Relaxed surfaces of La3Y2Al3O12 (Ia-3d)

Miller indices refer to the conventional cell with roughly a = 13.0 Å. A slab's termination, or an adsorbate's site, needn't be the most stable one. Unless it was free, the lattice is the bulk crystal's, which may come from another functional.

A (100) slab with AlLa5Y2O12 beyond the crystal's formula (Al22La26O96Y16), relaxed in r2SCAN:
160
Lattice="12.9831 0 0 0 12.9831 0 0 0 28.6231" pbc="T T F"
La 0 3.246 8.057
La 6.492 9.737 8.057
O 0.587 1.025 8.32
O 12.396 5.466 8.32
O 5.905 7.517 8.32
O 7.078 11.958 8.32
O 9.362 1.035 8.788
O 3.621 5.456 8.788
O 10.113 7.527 8.788
O 2.87 11.948 8.788
O 5.172 2.321 9.238
O 7.811 4.171 9.238
O 1.32 8.813 9.238
O 11.663 10.662 9.238
Al 1.68 0.138 9.431
Al 11.303 6.354 9.431
Al 4.812 6.629 9.431
Al 8.171 12.846 9.431
La 4.931 0.056 9.478
La 8.052 6.436 9.478
La 1.561 6.548 9.478
La 11.423 12.927 9.478
Y 9.603 3.093 9.564
Y 3.381 3.398 9.564
Y 9.872 9.585 9.564
Y 3.111 9.89 9.564
O 11.801 2.633 9.885
O 1.183 3.858 9.885
O 7.674 9.125 9.885
O 5.309 10.35 9.885
O 2.807 1.283 10.196
O 10.176 5.209 10.196
O 3.684 7.774 10.196
O 9.299 11.701 10.196
O 7.024 0.63 10.583
O 5.959 5.861 10.583
O 12.451 7.122 10.583
O 0.532 12.353 10.583
La 6.492 3.246 10.928
La 0 9.737 10.928
Al 0 3.246 11.112
Al 6.492 9.737 11.112
O 9.023 2.705 11.558
O 3.96 3.787 11.558
O 10.452 9.196 11.558
O 2.531 10.278 11.558
O 10.934 0.456 11.954
O 2.049 6.036 11.954
O 8.541 6.948 11.954
O 4.442 12.527 11.954
O 0.7 2.078 12.241
O 12.283 4.413 12.241
O 5.791 8.57 12.241
O 7.192 10.905 12.241
Y 6.528 0.034 12.689
La 3.265 1.639 12.667
Al 9.771 1.583 12.725
Al 3.213 4.908 12.725
La 9.718 4.852 12.667
Y 6.455 6.458 12.689
Y 12.947 6.525 12.689
La 3.226 8.131 12.667
Al 9.704 8.075 12.725
La 9.757 11.344 12.667
Al 3.279 11.4 12.725
Y 0.036 12.949 12.689
O 5.769 2.086 13.142
O 7.214 4.406 13.142
O 0.723 8.578 13.142
O 12.261 10.897 13.142
O 8.605 0.43 13.417
O 4.378 6.061 13.417
O 10.869 6.922 13.417
O 2.114 12.553 13.417
O 10.455 2.78 13.859
O 2.528 3.711 13.859
O 9.02 9.272 13.859
O 3.964 10.203 13.859
La 0 3.246 14.312
Al 6.492 3.246 14.312
Al 0 9.737 14.312
La 6.492 9.737 14.312
O 12.518 0.718 14.764
O 0.466 5.774 14.764
O 6.957 7.209 14.764
O 6.026 12.265 14.764
O 3.676 1.132 15.206
O 9.307 5.359 15.206
O 2.815 7.624 15.206
O 10.168 11.851 15.206
O 7.651 2.523 15.481
O 5.332 3.968 15.481
O 11.823 9.015 15.481
O 1.16 10.46 15.481
Al 11.321 0.033 15.898
Y 3.28 3.209 15.934
Y 9.703 3.282 15.934
Al 1.662 6.458 15.898
Al 8.154 6.525 15.898
Y 3.212 9.701 15.934
Y 9.771 9.774 15.934
Al 4.829 12.95 15.898
La 8.098 0.02 15.957
La 4.885 6.472 15.957
La 11.377 6.511 15.957
La 1.606 12.963 15.957
O 1.168 2.546 16.382
O 11.815 3.946 16.382
O 5.324 9.037 16.382
O 7.659 10.438 16.382
O 10.193 1.196 16.67
O 2.79 5.295 16.67
O 9.281 7.688 16.67
O 3.702 11.787 16.67
O 5.951 0.715 17.065
O 7.032 5.777 17.065
O 0.541 7.206 17.065
O 12.442 12.269 17.065
Al 0 3.246 17.511
Al 6.492 9.737 17.511
La 6.492 3.246 17.695
La 0 9.737 17.695
O 3.876 2.714 18.04
O 9.107 3.778 18.04
O 2.616 9.205 18.04
O 10.368 10.27 18.04
O 1.963 0.439 18.427
O 11.02 6.053 18.427
O 4.528 6.93 18.427
O 8.455 12.544 18.427
O 12.37 2.063 18.738
O 0.613 4.428 18.738
O 7.104 8.555 18.738
O 5.879 10.92 18.738
Y 6.339 0.135 19.059
La 9.681 1.685 19.145
La 3.302 4.806 19.145
Y 6.644 6.357 19.059
Y 0.153 6.626 19.059
La 9.793 8.177 19.145
La 3.19 11.298 19.145
Y 12.831 12.848 19.059
Al 3.108 1.566 19.192
Al 9.875 4.926 19.192
Al 3.383 8.058 19.192
Al 9.6 11.417 19.192
O 7.416 1.926 19.385
O 5.567 4.566 19.385
O 12.058 8.418 19.385
O 0.925 11.057 19.385
O 4.281 0.376 19.835
O 8.702 6.116 19.835
O 2.211 6.867 19.835
O 10.773 12.607 19.835
O 2.221 2.659 20.303
O 10.762 3.832 20.303
O 4.271 9.151 20.303
O 8.712 10.324 20.303
La 0 3.246 20.566
La 6.492 9.737 20.566

A (100) slab with Al2La12Y4O26 beyond the crystal's formula (Al44La54O194Y32, net moment 2 μB), relaxed in r2SCAN:
324
Lattice="18.3609 0 0 0 18.3609 0 0 0 31.8689" pbc="T T F"
La 12.042 13.2 9.009
O 14.008 14.361 9.109
La 15.845 15.886 9.537
La 6.86 16.088 9.642
La 6.92 6.918 9.684
La 16.069 6.875 9.672
O 18.061 5.82 9.923
O 14.105 8.164 9.921
O 5.738 8.88 9.936
O 8.939 14.681 9.925
O 14.81 18.023 9.892
O 8.068 4.939 9.977
O 17.239 14.035 9.996
O 4.912 17.308 9.951
O 15.026 2.751 10.396
O 2.771 5.894 10.416
O 11.033 7.943 10.357
O 17.084 10.959 10.401
O 5.863 11.932 10.43
O 1.83 17.091 10.401
O 7.905 1.873 10.455
O 13.008 11.985 10.545
O 11.793 14.753 10.549
O 10.039 11.31 10.687
O 2.577 13.105 10.823
O 11.19 0.658 10.857
O 0.674 2.011 10.851
O 3.894 2.592 10.861
O 11.74 3.905 10.878
O 2.052 9.884 10.851
Al 15.016 1.055 11
Al 12.694 7.959 11.015
Al 3.5 17.117 11.04
Y 9.126 0.156 11.092
La 5.678 1.137 11.092
La 17.268 3.41 11.11
Al 7.907 3.532 11.086
La 10.329 5.696 11.11
Al 1.098 5.882 11.051
La 3.481 8.111 11.111
Y 9.455 9.264 11.142
Al 5.891 10.271 11.052
La 14.913 10.278 11.119
Al 17.141 12.624 11.06
La 8.038 12.66 11.124
Y 4.615 13.655 11.063
La 1.104 14.87 11.052
La 12.632 17.284 11.089
Y 0.145 18.319 11.142
Y 13.771 4.382 11.194
Y 4.405 4.612 11.198
Y 0.038 9.345 11.182
Al 10.146 14.991 11.194
Y 13.934 13.879 11.351
O 17.332 16.447 11.431
O 15.66 5.624 11.496
O 5.652 6.508 11.508
O 8.196 7.371 11.502
O 16.453 8.175 11.505
O 6.549 14.78 11.566
O 14.779 15.822 11.626
O 7.259 17.338 11.565
O 16.617 1.073 11.784
O 6.3 3.552 11.847
O 12.719 6.348 11.771
O 1.099 7.477 11.845
O 7.541 10.284 11.766
O 3.525 15.512 11.805
O 10.244 16.62 11.814
O 15.548 12.567 11.91
O 12.952 9.362 12.148
O 3.755 0.102 12.213
O 13.671 0.773 12.177
O 9.269 3.807 12.224
O 0.792 4.525 12.182
O 4.562 9.981 12.222
O 0.123 12.902 12.203
O 9.931 13.641 12.332
La 2.292 2.265 12.518
La 11.414 2.276 12.533
La 2.349 11.52 12.503
La 11.459 11.615 12.617
Al 6.922 6.931 12.729
Al 16.061 6.889 12.732
Al 16.139 16.153 12.726
Al 6.883 16.069 12.758
O 9.292 0.869 13.133
O 4.478 12.907 13.097
O 0.848 0.113 13.152
O 13.643 3.707 13.187
O 3.696 4.475 13.182
O 10.099 9.368 13.154
O 0.12 10.043 13.17
O 12.9 13.61 13.235
O 6.354 1.149 13.582
O 16.584 3.467 13.574
O 10.316 6.391 13.553
O 3.472 7.412 13.586
O 15.542 10.273 13.59
O 7.411 12.61 13.59
O 1.122 15.552 13.553
O 12.633 16.57 13.588
O 16.401 14.775 13.836
O 7.241 5.613 13.862
O 17.378 6.563 13.863
O 14.734 7.221 13.852
O 6.568 8.245 13.865
O 8.208 15.739 13.9
O 5.558 16.419 13.885
O 15.784 17.439 13.898
La 3.462 14.922 14.219
Y 4.536 0.021 14.313
Y 13.768 0.047 14.303
La 17.242 1.148 14.293
Al 7.99 1.164 14.315
La 5.709 3.441 14.288
Y 0.054 4.594 14.297
Y 9.181 4.563 14.319
La 12.614 5.703 14.295
Al 3.439 5.792 14.349
Al 10.337 8.015 14.313
La 1.163 8.068 14.296
Y 4.585 9.233 14.326
Y 13.704 9.172 14.296
La 8.04 10.327 14.285
Al 17.172 10.313 14.337
Al 5.768 12.617 14.29
Y 0.006 13.74 14.263
Al 1.15 17.171 14.332
La 10.319 17.243 14.287
Al 14.965 3.439 14.352
La 14.881 12.581 14.406
Y 9.175 13.772 14.414
Al 12.609 14.959 14.385
O 1.988 12.807 14.742
O 11.782 0.981 14.752
O 3.625 2.005 14.768
O 0.965 2.611 14.758
O 11.169 3.645 14.768
O 2.598 10.141 14.76
O 12.806 11.169 14.771
O 10.172 11.79 14.762
O 14.952 1.801 15.04
O 7.997 2.806 15.019
O 1.798 5.788 15.047
O 11.968 7.999 15.017
O 5.758 10.994 15.039
O 17.178 11.961 15.029
O 2.788 17.184 15.025
O 10.966 14.955 15.061
O 5.44 13.959 15.409
O 14.605 4.776 15.486
O 4.777 5.448 15.479
O 9.012 8.365 15.453
O 17.539 9.01 15.501
O 13.952 14.594 15.513
O 18.201 17.525 15.493
O 8.351 18.209 15.471
Al 2.293 2.308 15.935
Al 11.478 2.308 15.934
La 6.885 6.889 15.934
La 16.066 6.887 15.934
Al 2.29 11.481 15.908
La 6.885 16.13 15.934
La 16.066 16.071 15.934
Al 11.481 11.481 15.961
O 17.527 4.776 16.383
O 8.994 5.448 16.39
O 4.759 8.365 16.416
O 14.593 9.01 16.368
O 18.18 14.594 16.356
O 13.931 17.525 16.376
O 5.42 18.209 16.398
O 8.331 13.959 16.46
O 17.18 1.801 16.829
O 5.774 2.806 16.849
O 11.973 5.788 16.822
O 8.012 10.994 16.83
O 14.954 11.961 16.84
O 2.804 14.955 16.808
O 10.983 17.184 16.844
O 1.802 7.999 16.852
O 1.989 0.981 17.117
O 10.146 2.005 17.101
O 12.805 2.611 17.111
O 2.602 3.645 17.101
O 11.173 10.141 17.109
O 0.965 11.169 17.098
O 3.599 11.79 17.107
O 11.783 12.807 17.126
Al 17.167 3.439 17.516
Al 10.332 5.792 17.52
Y 9.186 9.233 17.543
Al 14.96 10.313 17.532
La 17.251 12.581 17.463
Y 4.596 13.772 17.455
Al 1.162 14.959 17.484
Al 12.621 17.171 17.537
Y 0.003 0.047 17.566
Y 9.235 0.021 17.556
La 14.89 1.148 17.576
Al 5.781 1.164 17.554
La 8.061 3.441 17.581
Y 4.59 4.563 17.55
Y 13.717 4.594 17.572
La 1.157 5.703 17.574
Al 3.433 8.015 17.556
La 12.608 8.068 17.573
Y 0.067 9.172 17.573
La 5.731 10.327 17.584
Al 8.002 12.617 17.579
Y 13.764 13.74 17.605
La 10.309 14.922 17.65
La 3.452 17.243 17.582
O 6.53 5.613 18.007
O 14.754 6.563 18.006
O 17.398 7.221 18.017
O 7.203 8.245 18.004
O 15.73 14.775 18.033
O 5.562 15.739 17.969
O 8.213 16.419 17.984
O 16.347 17.439 17.971
O 7.417 1.149 18.287
O 15.548 3.467 18.295
O 3.455 6.391 18.316
O 10.299 7.412 18.283
O 16.589 10.273 18.279
O 6.359 12.61 18.279
O 12.649 15.552 18.315
O 1.138 16.57 18.281
O 0.871 13.61 18.633
O 12.923 0.113 18.717
O 4.479 0.869 18.736
O 0.128 3.707 18.682
O 10.075 4.475 18.687
O 3.672 9.368 18.715
O 13.651 10.043 18.699
O 9.293 12.907 18.772
Al 6.849 6.931 19.14
Al 16.07 6.889 19.137
Al 6.887 16.069 19.11
Al 15.992 16.153 19.143
La 2.357 2.276 19.336
La 2.311 11.615 19.252
La 11.479 2.265 19.351
La 11.421 11.52 19.365
O 3.84 13.641 19.536
O 4.501 3.807 19.644
O 9.209 9.981 19.647
O 10.016 0.102 19.656
O 0.1 0.773 19.692
O 12.978 4.525 19.687
O 0.819 9.362 19.721
O 13.647 12.902 19.666
O 7.471 3.552 20.022
O 12.671 7.477 20.024
O 16.584 12.567 19.959
O 15.515 1.073 20.085
O 1.052 6.348 20.098
O 6.23 10.284 20.103
O 10.245 15.512 20.064
O 3.526 16.62 20.055
O 17.352 15.822 20.243
O 7.221 14.78 20.303
O 6.511 17.338 20.304
O 16.471 5.624 20.372
O 8.119 6.508 20.361
O 5.575 7.371 20.367
O 15.679 8.175 20.364
O 14.8 16.447 20.438
Y 18.198 13.879 20.517
Y 0 4.382 20.675
Y 9.365 4.612 20.671
Y 4.316 9.264 20.727
Y 13.732 9.345 20.687
La 5.733 12.66 20.744
Al 3.625 14.991 20.674
Y 13.626 18.319 20.727
Y 4.645 0.156 20.777
La 8.093 1.137 20.776
La 14.863 3.41 20.759
Al 5.864 3.532 20.783
La 3.441 5.696 20.759
Al 12.673 5.882 20.818
La 10.29 8.111 20.758
Al 7.879 10.271 20.817
La 17.219 10.278 20.75
Al 14.991 12.624 20.809
Y 9.156 13.655 20.805
La 12.666 14.87 20.817
Al 10.271 17.117 20.829
La 1.139 17.284 20.78
Al 17.116 1.055 20.869
Al 1.077 7.959 20.854
O 2.58 0.658 21.012
O 13.097 2.011 21.018
O 9.877 2.592 21.008
O 2.031 3.905 20.99
O 11.719 9.884 21.017
O 11.194 13.105 21.046
O 3.732 11.31 21.182
O 0.763 11.985 21.324
O 1.977 14.753 21.32
O 5.866 1.873 21.414
O 7.908 11.932 21.439
O 17.105 2.751 21.473
O 11 5.894 21.452
O 2.738 7.943 21.512
O 15.048 10.959 21.468
O 11.94 17.091 21.468
O 5.702 4.939 21.892
O 14.07 5.82 21.945
O 18.027 8.164 21.948
O 8.032 8.88 21.933
O 14.892 14.035 21.873
O 4.832 14.681 21.944
O 8.859 17.308 21.918
O 17.322 18.023 21.976
La 6.851 6.918 22.185
La 16.063 6.875 22.196
La 6.911 16.088 22.227
La 16.287 15.886 22.332
O 18.124 14.361 22.759
La 1.729 13.2 22.86

A (100) slab with Al2La8Y4O20 beyond the crystal's formula (Al56La62O236Y40, net moment 2 μB), relaxed in r2SCAN:
394
Lattice="12.9831 0 0 0 25.9662 0 0 0 31.8689" pbc="T T F"
La 9.773 0.027 8.038
La 9.702 12.956 8.038
La 3.246 6.492 8.061
O 9.139 2.233 8.349
O 2.652 4.282 8.34
O 3.839 8.701 8.34
O 10.335 10.75 8.349
O 9.192 15.265 8.307
O 10.283 23.684 8.307
O 0.387 2.211 8.807
O 6.863 4.303 8.791
O 12.612 8.68 8.791
O 6.105 10.772 8.807
O 0.342 15.095 8.84
O 6.909 17.298 8.807
O 12.565 21.651 8.807
O 6.149 23.855 8.84
O 4.603 0.963 9.228
O 11.067 5.559 9.227
O 8.407 7.424 9.227
O 1.889 12.02 9.228
O 11.151 18.539 9.214
O 8.324 20.41 9.214
O 4.588 13.931 9.251
O 1.903 25.018 9.251
Al 8.063 3.15 9.443
Al 1.563 3.385 9.448
Al 4.928 9.599 9.448
Al 11.411 9.833 9.443
Al 8.083 16.116 9.417
La 11.199 16.281 9.366
La 8.276 22.669 9.366
Al 11.392 22.834 9.417
Y 0.109 0.148 9.533
La 4.8 3.231 9.493
La 11.299 3.287 9.487
La 8.175 9.696 9.487
La 1.692 9.752 9.493
Y 6.382 12.835 9.533
Y 0.023 12.994 9.509
Y 6.441 19.345 9.518
Y 0.05 19.604 9.518
Y 6.469 25.956 9.509
Y 6.618 6.359 9.571
Y 12.856 6.624 9.571
La 4.944 16.221 9.59
La 1.548 22.729 9.59
O 10.925 0.643 9.933
O 4.425 5.881 9.896
O 2.066 7.102 9.896
O 8.549 12.34 9.933
O 10.87 13.601 9.912
O 8.604 25.348 9.912
Al 1.276 15.987 9.954
O 4.393 18.618 9.957
O 2.099 20.331 9.957
Al 5.216 22.962 9.954
O 0.44 4.522 10.226
O 6.052 8.461 10.226
O 6.965 14.972 10.201
O 0.527 17.487 10.229
O 5.965 21.463 10.229
O 12.509 23.977 10.201
O 6.943 2.032 10.26
O 12.532 10.951 10.26
O 2.716 2.61 10.587
O 9.211 3.909 10.589
O 10.264 9.075 10.589
O 3.776 10.373 10.587
O 2.788 15.585 10.602
O 9.235 16.879 10.562
O 10.24 22.071 10.562
O 3.704 23.365 10.602
La 9.737 19.475 10.815
La 3.236 0.028 10.876
La 9.737 6.492 10.902
La 3.256 12.955 10.876
Al 3.246 19.475 11.013
Al 9.751 0.01 11.138
Al 3.246 6.492 11.13
Al 9.724 12.973 11.138
O 0.704 13.609 11.462
O 7.155 18.927 11.51
O 12.319 20.022 11.51
O 5.787 25.34 11.462
O 0.684 0.548 11.552
O 7.195 5.944 11.565
O 12.279 7.039 11.565
O 5.808 12.435 11.552
O 11.811 15.797 11.901
O 7.663 23.152 11.901
O 11.766 2.803 11.967
O 5.268 3.706 11.964
O 1.223 9.277 11.964
O 7.709 10.181 11.967
O 5.327 16.626 12.003
O 1.164 22.324 12.003
O 9.028 1.164 12.275
O 2.544 5.326 12.258
O 3.948 7.657 12.258
O 10.447 11.82 12.275
O 9.035 14.147 12.275
O 2.537 18.323 12.254
O 3.954 20.627 12.254
O 10.439 24.802 12.275
La 6.443 1.602 12.678
Al 12.926 1.67 12.721
Y 3.19 3.217 12.694
Y 9.679 3.277 12.689
Al 6.436 4.826 12.728
La 12.938 4.892 12.68
La 6.537 8.091 12.68
Al 0.055 8.157 12.728
Y 9.795 9.707 12.689
Y 3.302 9.766 12.694
Al 6.548 11.313 12.721
La 0.049 11.381 12.678
La 6.482 14.557 12.687
Al 12.938 14.659 12.703
Y 3.24 16.232 12.744
Y 9.724 16.256 12.665
Al 6.476 17.803 12.711
La 12.939 17.918 12.692
La 6.536 21.032 12.692
Al 0.015 21.146 12.711
Y 3.252 22.717 12.744
Y 9.75 22.693 12.665
Al 6.537 24.29 12.703
La 0.01 24.393 12.687
O 3.971 1.15 13.102
O 10.453 5.329 13.114
O 9.022 7.654 13.114
O 2.521 11.833 13.102
O 3.973 14.147 13.102
O 10.463 18.321 13.096
O 9.012 20.629 13.096
O 2.519 24.802 13.102
O 1.107 2.821 13.426
O 7.588 3.657 13.425
O 11.887 9.326 13.425
O 5.384 10.162 13.426
O 1.131 15.816 13.379
O 7.648 16.656 13.414
O 11.827 22.293 13.414
O 5.361 23.134 13.379
O 12.282 13.453 13.834
O 7.193 25.496 13.834
O 12.242 0.481 13.871
O 5.756 6.024 13.862
O 0.736 6.959 13.862
O 7.233 12.502 13.871
O 5.779 18.979 13.861
O 0.713 19.971 13.861
La 9.731 0.006 14.349
La 3.246 6.492 14.346
Al 9.737 6.492 14.267
Al 3.253 12.993 14.258
La 9.744 12.978 14.349
La 3.246 19.475 14.303
Al 9.737 19.475 14.258
Al 3.238 25.957 14.258
O 10.207 15.526 14.747
O 9.268 23.424 14.747
O 10.167 2.541 14.77
O 3.679 3.947 14.767
O 2.813 9.036 14.767
O 9.308 10.442 14.77
O 3.704 16.939 14.794
O 2.787 22.011 14.794
O 6 2.07 15.229
O 12.497 4.414 15.238
O 6.978 8.569 15.238
O 0.492 10.913 15.229
O 6.03 15.066 15.237
O 12.526 17.399 15.217
O 6.949 21.55 15.217
O 0.461 23.884 15.237
O 2.072 0.704 15.436
O 8.573 5.773 15.439
O 10.902 7.21 15.439
O 4.419 12.279 15.436
O 2.094 13.713 15.438
O 8.574 18.762 15.44
O 10.901 20.188 15.44
O 4.398 25.237 15.438
La 1.593 3.243 15.932
Al 4.841 3.244 15.934
La 8.085 3.243 15.936
Al 11.332 3.244 15.935
Y 0 6.492 15.934
Y 6.492 6.492 15.934
Al 1.651 9.739 15.934
La 4.898 9.74 15.932
Al 8.142 9.739 15.935
La 11.39 9.74 15.936
Y 0.013 12.988 15.924
Y 6.505 12.988 15.944
La 8.111 16.246 15.906
Al 11.363 16.23 15.915
Y 0 19.475 15.934
Y 6.492 19.475 15.934
Al 8.112 22.72 15.915
La 11.363 22.703 15.906
Y 6.478 25.961 15.924
Y 12.97 25.961 15.944
La 1.62 16.246 15.963
Al 4.871 16.23 15.954
Al 1.62 22.72 15.954
La 4.872 22.703 15.963
O 8.564 0.704 16.433
O 2.081 5.773 16.43
O 4.41 7.21 16.43
O 10.911 12.279 16.433
O 8.585 13.713 16.431
O 2.082 18.762 16.429
O 4.409 20.188 16.429
O 10.889 25.237 16.431
O 12.491 2.07 16.64
O 6.006 4.414 16.631
O 0.486 8.569 16.631
O 6.983 10.913 16.64
O 12.522 15.066 16.632
O 6.953 23.884 16.632
O 6.034 17.399 16.652
O 0.457 21.55 16.652
O 3.675 2.541 17.099
O 10.17 3.947 17.102
O 9.305 9.036 17.102
O 2.816 10.442 17.099
O 3.716 15.526 17.122
O 10.196 16.939 17.075
O 9.279 22.011 17.075
O 2.776 23.424 17.122
La 3.239 0.006 17.52
La 9.737 6.492 17.523
La 3.252 12.978 17.52
Al 3.246 6.492 17.602
Al 9.745 12.993 17.611
Al 3.246 19.475 17.611
La 9.737 19.475 17.566
Al 9.73 25.957 17.611
O 5.75 0.481 17.998
O 12.247 6.024 18.007
O 7.227 6.959 18.007
O 0.741 12.502 17.998
O 5.79 13.453 18.035
O 12.271 18.979 18.008
O 7.204 19.971 18.008
O 0.702 25.496 18.035
O 7.599 2.821 18.443
O 1.096 3.657 18.444
O 5.396 9.326 18.444
O 11.876 10.162 18.443
O 7.622 15.816 18.49
O 1.157 16.656 18.454
O 5.335 22.293 18.454
O 11.853 23.134 18.49
O 10.462 1.15 18.767
O 3.962 5.329 18.755
O 2.53 7.654 18.755
O 9.013 11.833 18.767
O 10.464 14.147 18.767
O 3.972 18.321 18.773
O 2.52 20.629 18.773
O 9.011 24.802 18.767
Al 6.435 1.67 19.148
Al 12.928 4.826 19.141
Al 6.547 8.157 19.141
Al 0.057 11.313 19.148
Y 9.731 16.232 19.125
Y 9.744 22.717 19.125
La 12.935 1.602 19.191
Y 9.681 3.217 19.175
Y 3.188 3.277 19.18
La 6.446 4.892 19.189
La 0.045 8.091 19.189
Y 3.304 9.707 19.18
Y 9.794 9.766 19.175
La 6.54 11.381 19.191
La 12.974 14.557 19.182
Al 6.446 14.659 19.166
Y 3.233 16.256 19.204
Al 12.968 17.803 19.158
La 6.447 17.918 19.177
La 0.044 21.032 19.177
Al 6.507 21.146 19.158
Y 3.259 22.693 19.204
Al 0.045 24.29 19.166
La 6.501 24.393 19.182
O 2.536 1.164 19.594
O 9.035 5.326 19.611
O 10.439 7.657 19.611
O 3.955 11.82 19.594
O 2.544 14.147 19.594
O 9.029 18.323 19.615
O 10.446 20.627 19.615
O 3.948 24.802 19.594
O 5.274 2.803 19.902
O 11.76 3.706 19.905
O 7.715 9.277 19.905
O 1.218 10.181 19.902
O 11.819 16.626 19.866
O 7.656 22.324 19.866
O 5.32 15.797 19.968
O 1.172 23.152 19.968
O 7.175 0.548 20.317
O 0.704 5.944 20.304
O 5.788 7.039 20.304
O 12.299 12.435 20.317
O 7.196 13.609 20.407
O 0.664 18.927 20.359
O 5.828 20.022 20.359
O 12.279 25.34 20.407
Al 3.259 0.01 20.731
Al 9.737 6.492 20.738
Al 3.232 12.973 20.731
Al 9.737 19.475 20.856
La 9.727 0.028 20.993
La 3.246 6.492 20.967
La 9.747 12.955 20.993
La 3.246 19.475 21.054
O 9.207 2.61 21.282
O 2.72 3.909 21.28
O 3.772 9.075 21.28
O 10.268 10.373 21.282
O 9.279 15.585 21.267
O 2.743 16.879 21.307
O 3.748 22.071 21.307
O 10.195 23.365 21.267
O 0.451 2.032 21.609
O 6.931 4.522 21.643
O 12.544 8.461 21.643
O 6.04 10.951 21.609
O 7.018 17.487 21.64
O 12.456 21.463 21.64
O 0.474 14.972 21.668
O 6.018 23.977 21.668
O 4.434 0.643 21.935
O 2.058 12.34 21.935
Al 7.767 15.987 21.915
O 10.884 18.618 21.912
O 8.59 20.331 21.912
Al 11.707 22.962 21.915
O 10.917 5.881 21.973
O 8.558 7.102 21.973
O 4.379 13.601 21.957
O 2.113 25.348 21.957
Y 6.601 0.148 22.336
Y 0.127 6.359 22.298
Y 6.365 6.624 22.298
Y 12.874 12.835 22.336
La 11.435 16.221 22.279
La 8.039 22.729 22.279
Al 1.572 3.15 22.426
La 11.291 3.231 22.376
La 4.808 3.287 22.382
Al 8.055 3.385 22.421
Al 11.42 9.599 22.421
La 1.684 9.696 22.382
Al 4.92 9.833 22.426
La 8.183 9.752 22.376
Y 6.514 12.994 22.36
Y 12.933 19.345 22.351
Y 6.542 19.604 22.351
Y 12.96 25.956 22.36
Al 1.591 16.116 22.452
La 4.707 16.281 22.503
La 1.784 22.669 22.503
Al 4.9 22.834 22.452
O 11.094 0.963 22.641
O 4.576 5.559 22.642
O 1.916 7.424 22.642
O 8.38 12.02 22.641
O 11.08 13.931 22.618
O 8.395 25.018 22.618
O 4.659 18.539 22.655
O 1.832 20.41 22.655
O 6.834 15.095 23.029
O 12.641 23.855 23.029
O 6.878 2.211 23.062
O 0.371 4.303 23.078
O 6.121 8.68 23.078
O 12.596 10.772 23.062
O 0.418 17.298 23.062
O 6.074 21.651 23.062
O 2.648 2.233 23.52
O 9.144 4.282 23.529
O 10.331 8.701 23.529
O 3.844 10.75 23.52
O 2.701 15.265 23.562
O 3.791 23.684 23.562
La 3.281 0.027 23.831
La 9.737 6.492 23.807
La 3.21 12.956 23.831
